Relaxed structures: P-6m2 TaN(11-20) on P63/mcm Nb5N6(0001)

3 cells of TaN(11-20) on 2 of Nb5N6(0001), with [1-100] along [11-20]; the film is strained by +4.2% and +2.4% in the plane and −1.0% along its normal. The learned potential PET-MAD placed the film on the substrate, for up to three pairs of terminations. DFT then relaxed up to 6 Å on each side of the interface, with the rest of the substrate held and the rest of the film rigid, and the same atoms of each slab alone.

The interface (60 N, 30 Nb and 24 Ta atoms), relaxed in r2SCAN+rVV10:
114
Lattice="5.1997 0 0 0 9.0062 0 0 0 40.32" pbc="T T F"
Nb 2.602 1.495 7
Nb 0.002 5.999 7
N 1.774 0.042 7.897
N 4.275 1.511 7.895
N 1.756 2.943 7.89
N 4.374 4.545 7.897
N 1.675 6.014 7.895
N 4.356 7.446 7.89
Nb 0.817 1.484 9.245
Nb 3.482 3.052 9.246
Nb 0.909 4.462 9.245
Nb 3.417 5.987 9.245
Nb 0.882 7.555 9.246
Nb 3.509 8.965 9.245
N 1.768 0.008 10.561
N 4.308 1.524 10.558
N 1.727 2.965 10.56
N 4.368 4.511 10.561
N 1.708 6.027 10.558
N 4.327 7.468 10.56
Nb 2.603 1.497 11.837
Nb 0 2.998 11.832
Nb 0.004 6 11.837
Nb 2.6 7.502 11.832
N 3.43 0 13.108
N 0.885 1.532 13.108
N 3.485 2.971 13.108
N 0.83 4.503 13.108
N 3.485 6.035 13.108
N 0.885 7.474 13.108
Nb 1.687 0 14.438
Nb 4.356 1.461 14.438
Nb 1.756 3.042 14.438
Nb 4.287 4.503 14.438
Nb 1.756 5.964 14.438
Nb 4.356 7.545 14.438
N 3.43 0 15.768
N 0.885 1.532 15.768
N 3.485 2.971 15.768
N 0.83 4.503 15.768
N 3.485 6.035 15.768
N 0.885 7.474 15.768
Nb 2.588 7.516 17.031
Nb 2.577 1.501 17.067
Nb 0.004 2.987 17.064
Nb 0.018 6.006 17.075
N 4.361 1.506 18.188
N 4.349 4.51 18.244
N 4.339 7.477 18.248
N 1.73 2.999 18.311
N 1.666 6.022 18.343
N 1.769 8.992 18.318
Nb 3.391 5.981 19.525
Nb 3.471 3.033 19.563
Nb 3.531 8.985 19.572
Nb 0.972 1.465 19.657
Nb 0.881 4.474 19.665
Nb 0.872 7.54 19.686
N 4.442 1.521 20.637
N 4.251 4.46 20.802
N 4.232 7.516 20.804
N 1.884 0.078 21.129
N 1.848 2.905 21.125
N 1.581 6.006 21.174
Nb 4.747 5.99 21.885
Nb 3.426 1.496 22.227
Ta 1.51 3.021 23.276
Ta 1.78 6 23.316
Ta 1.511 8.971 23.282
N 5.157 1.493 23.42
N 0.097 4.6 23.467
N 0.098 7.398 23.467
N 2.495 1.495 24.675
Ta 4.264 3.015 24.728
N 2.564 4.469 24.708
Ta 4.346 5.998 24.749
N 2.563 7.526 24.71
Ta 4.263 8.98 24.726
N 5.125 1.494 26.184
Ta 1.675 2.994 26.178
N 5.159 4.497 26.209
Ta 1.714 5.997 26.213
N 5.159 7.496 26.21
Ta 1.675 9.001 26.179
N 2.547 1.494 27.624
Ta 4.286 2.993 27.621
N 2.556 4.491 27.634
Ta 4.298 5.997 27.636
N 2.556 7.503 27.635
Ta 4.286 9 27.622
N 5.164 1.492 29.073
Ta 1.683 2.996 29.078
N 5.164 4.495 29.073
Ta 1.683 5.998 29.078
N 5.164 7.497 29.073
Ta 1.683 9 29.078
N 2.546 1.493 30.488
Ta 4.288 2.994 30.51
N 2.546 4.495 30.488
Ta 4.288 5.996 30.51
N 2.546 7.497 30.488
Ta 4.288 8.998 30.51
N 5.167 1.493 32.013
Ta 1.692 2.997 32.021
N 5.167 4.495 32.013
Ta 1.692 5.999 32.021
N 5.167 7.497 32.013
Ta 1.692 9.002 32.021
N 2.673 1.495 33.268
Ta 4.112 2.998 33.273
N 2.673 4.497 33.268
Ta 4.112 6 33.273
N 2.673 7.499 33.268
Ta 4.112 9.002 33.273

The strained slab of P-6m2 TaN(11-20) alone (24 N and 24 Ta atoms), relaxed in r2SCAN+rVV10:
48
Lattice="5.1997 0 0 0 9.0062 0 0 0 23.04" pbc="T T F"
N 0.19 1.492 6.647
Ta 1.612 2.994 6.605
N 0.19 4.495 6.648
Ta 1.612 5.996 6.605
N 0.19 7.497 6.647
Ta 1.612 8.998 6.605
N 2.644 1.492 7.879
Ta 4.353 2.993 7.882
N 2.645 4.494 7.879
Ta 4.353 5.995 7.882
N 2.645 7.497 7.879
Ta 4.353 8.998 7.882
N 0.006 1.492 9.381
Ta 1.754 2.993 9.378
N 0.006 4.494 9.381
Ta 1.754 5.995 9.378
N 0.006 7.496 9.381
Ta 1.754 8.997 9.378
N 2.616 1.492 10.811
Ta 4.35 2.993 10.8
N 2.616 4.495 10.811
Ta 4.35 5.995 10.8
N 2.616 7.497 10.811
Ta 4.35 8.997 10.8
N 0.025 1.491 12.25
N 0.025 4.493 12.25
N 0.025 7.495 12.25
Ta 1.744 2.994 12.255
Ta 1.744 5.996 12.255
Ta 1.744 8.998 12.255
N 2.607 1.491 13.665
Ta 4.349 2.992 13.687
N 2.607 4.493 13.665
Ta 4.349 5.994 13.687
N 2.607 7.495 13.665
Ta 4.349 8.996 13.687
N 0.028 1.492 15.189
Ta 1.753 2.996 15.197
N 0.028 4.494 15.189
Ta 1.753 5.998 15.197
N 0.028 7.496 15.189
Ta 1.753 9 15.197
N 2.734 1.494 16.445
Ta 4.173 2.996 16.449
N 2.734 4.495 16.445
Ta 4.173 5.998 16.449
N 2.734 7.498 16.445
Ta 4.173 9 16.449
